Relaxed structures: Cmcm TlI(111) on Fd-3m Si(111)

2 cells of TlI(111) on 7 of Si(111), with [1-10] along [1-21]; the film is strained by −0.2% and −3.1% in the plane and +1.1% along its normal. The learned potential PET-MAD placed the film on the substrate, for up to three pairs of terminations. DFT then relaxed up to 6 Å on each side of the interface, with the rest of the substrate held and the rest of the film rigid, and the same atoms of each slab alone.

The interface (7 H, 24 I, 112 Si and 24 Tl atoms), relaxed in r2SCAN+rVV10:
167
Lattice="0 6.6516 0 -13.441 -3.3258 0 0 0 60.48" pbc="T T F"
H -13.43 -3.32 7.931
H -11.509 0.006 7.931
H -7.669 0.006 7.931
H -3.829 0.006 7.931
H -9.589 3.332 7.931
H -5.749 3.332 7.931
H -1.909 3.332 7.931
Si -13.432 -3.322 9.424
Si -11.512 0.004 9.424
Si -7.672 0.004 9.424
Si -3.832 0.004 9.424
Si -9.592 3.33 9.424
Si -5.752 3.33 9.424
Si -1.911 3.33 9.424
Si -11.513 -2.215 10.181
Si -13.433 1.111 10.181
Si -9.593 1.111 10.181
Si -5.753 1.111 10.181
Si -1.913 1.111 10.181
Si -7.673 4.437 10.181
Si -3.833 4.437 10.181
Si -11.512 -2.214 12.53
Si -13.432 1.112 12.53
Si -9.591 1.112 12.53
Si -5.751 1.112 12.53
Si -1.911 1.112 12.53
Si -7.671 4.438 12.53
Si -3.831 4.438 12.53
Si -13.431 -1.106 13.309
Si -9.591 -1.106 13.309
Si -5.751 -1.106 13.309
Si -11.511 2.22 13.309
Si -7.671 2.22 13.309
Si -3.831 2.22 13.309
Si -1.911 5.546 13.309
Si -9.601 -1.109 15.656
Si -5.76 -1.109 15.656
Si -11.521 2.217 15.656
Si -7.681 2.217 15.656
Si -3.84 2.217 15.656
Si 0 2.217 15.656
Si -1.92 5.543 15.656
Si -11.521 0 16.44
Si -7.681 0 16.44
Si -3.84 0 16.44
Si 0 0 16.44
Si -9.601 3.326 16.44
Si -5.76 3.326 16.44
Si -1.92 3.326 16.44
Si -11.521 0 18.791
Si -7.681 0 18.791
Si -3.84 0 18.791
Si 0 0 18.791
Si -9.601 3.326 18.791
Si -5.76 3.326 18.791
Si -1.92 3.326 18.791
Si -11.521 -2.217 19.575
Si -9.601 1.109 19.575
Si -5.76 1.109 19.575
Si -1.92 1.109 19.575
Si -7.681 4.434 19.575
Si -3.84 4.434 19.575
Si 0 4.434 19.575
Si -11.521 -2.217 21.927
Si -9.601 1.109 21.927
Si -5.76 1.109 21.927
Si -1.92 1.109 21.927
Si -7.681 4.434 21.927
Si -3.84 4.434 21.927
Si 0 4.434 21.927
Si -9.601 -1.109 22.711
Si -5.76 -1.109 22.711
Si -11.521 2.217 22.711
Si -7.681 2.217 22.711
Si -3.84 2.217 22.711
Si 0 2.217 22.711
Si -1.92 5.543 22.711
Si -9.601 -1.109 25.063
Si -5.76 -1.109 25.063
Si -11.521 2.217 25.063
Si -7.681 2.217 25.063
Si -3.84 2.217 25.063
Si 0 2.217 25.063
Si -1.92 5.543 25.063
Si -11.521 0 25.847
Si -7.681 0 25.847
Si -3.84 0 25.847
Si 0 0 25.847
Si -9.601 3.326 25.847
Si -5.76 3.326 25.847
Si -1.92 3.326 25.847
Si -11.524 0.001 28.199
Si -7.688 -0.006 28.194
Si -3.848 0.003 28.204
Si -9.603 3.323 28.21
Si -5.762 3.326 28.201
Si -1.922 3.326 28.201
Si -0.003 6.646 28.213
Si -11.525 -2.214 28.98
Si -9.604 1.101 28.985
Si -5.774 1.108 28.985
Si -1.927 1.111 28.989
Si -7.679 4.433 28.981
Si -3.841 4.438 28.989
Si -0.001 4.422 28.991
Si -11.554 -2.156 31.342
Si -7.697 4.507 31.329
Si -13.413 1.023 31.359
Si -5.786 1.028 31.35
Si -9.643 1.057 31.353
Si -1.84 1.157 31.357
Si -3.922 4.486 31.357
Si -11.537 2.249 32.007
Si -7.711 2.246 31.954
Si -3.858 2.217 31.965
Si -1.901 5.536 31.967
Si -9.619 -1.133 32.224
Si -5.806 -1.119 32.318
Si -13.425 -1.122 32.358
I -7.885 2.3 34.531
I -4.014 2.308 34.535
I -1.601 5.558 34.533
Tl -11.347 3.48 34.573
Tl -8.568 -0.948 34.95
Tl -5.093 -0.955 35.179
Tl -0.705 2.262 35.414
I -11.331 0.473 35.834
Tl -9.808 -2.142 38.172
Tl -3.092 -0.393 38.178
I -13.172 3.338 38.192
I -6.455 4.816 38.362
I -2.452 3.141 38.905
Tl -12.399 0.269 39.084
I -9.073 1.39 39.061
Tl -5.707 1.83 39.198
Tl -7.018 -0.636 41.453
Tl -0.297 1.027 41.453
I -10.306 -1.846 41.555
I -3.586 -0.183 41.555
I -13.051 1.276 42.326
I -6.331 2.939 42.326
Tl -9.617 1.729 42.428
Tl -2.896 3.392 42.428
Tl -11 -0.729 44.82
Tl -4.279 0.934 44.82
I -7.568 -0.276 44.922
I -0.847 1.387 44.922
I -10.313 2.846 45.693
I -3.592 4.509 45.693
Tl -6.878 3.299 45.794
Tl -0.158 4.962 45.794
Tl -8.264 0.824 48.196
Tl -1.543 2.487 48.196
I -11.531 -0.441 48.307
I -4.811 1.222 48.307
I -7.524 4.372 49.088
I -0.803 6.035 49.088
Tl -10.796 3.139 49.255
Tl -4.076 4.802 49.255
Tl -12.061 0.558 51.505
Tl -5.341 2.221 51.505
I -8.646 1.082 51.624
I -1.926 2.745 51.624
Tl -8.013 4.6 52.417
Tl -1.292 6.263 52.417
I -11.402 -2.459 52.459
I -4.681 -0.796 52.459

The strained slab of Cmcm TlI(111) alone (24 I and 24 Tl atoms), relaxed in r2SCAN+rVV10:
48
Lattice="0 6.6516 0 -13.441 -3.3258 0 0 0 30.72" pbc="T T F"
I -9.226 3.484 6.521
I -2.503 5.144 6.524
Tl -12.598 3.065 6.56
Tl -5.877 4.728 6.56
I -11.975 -0.072 7.362
I -5.255 1.589 7.36
Tl -8.57 0.455 7.471
Tl -1.847 2.121 7.48
Tl -9.818 -2.13 9.729
Tl -3.097 -0.466 9.732
I -13.089 3.294 9.897
I -6.369 4.959 9.897
I -9.085 1.448 10.674
I -2.364 3.114 10.678
Tl -12.351 0.186 10.788
Tl -5.632 1.849 10.787
Tl -7.004 -0.619 13.193
Tl -0.284 1.044 13.193
I -10.293 -1.829 13.295
I -3.572 -0.166 13.295
I -13.038 1.293 14.066
I -6.317 2.955 14.066
Tl -9.603 1.746 14.168
Tl -2.883 3.409 14.168
Tl -10.986 -0.712 16.56
Tl -4.266 0.951 16.56
I -7.554 -0.259 16.662
I -0.834 1.404 16.662
I -10.299 2.863 17.433
I -3.579 4.526 17.433
Tl -6.865 3.316 17.534
Tl -0.144 4.979 17.534
Tl -8.25 0.841 19.936
Tl -1.529 2.504 19.936
I -11.518 -0.425 20.047
I -4.797 1.238 20.047
I -7.51 4.389 20.828
I -0.79 6.052 20.828
Tl -10.783 3.156 20.995
Tl -4.062 4.819 20.995
Tl -12.048 0.575 23.245
Tl -5.327 2.238 23.245
I -8.633 1.099 23.364
I -1.912 2.762 23.364
I -11.388 -2.442 24.199
I -4.668 -0.779 24.199
Tl -7.999 4.617 24.157
Tl -1.279 6.28 24.157
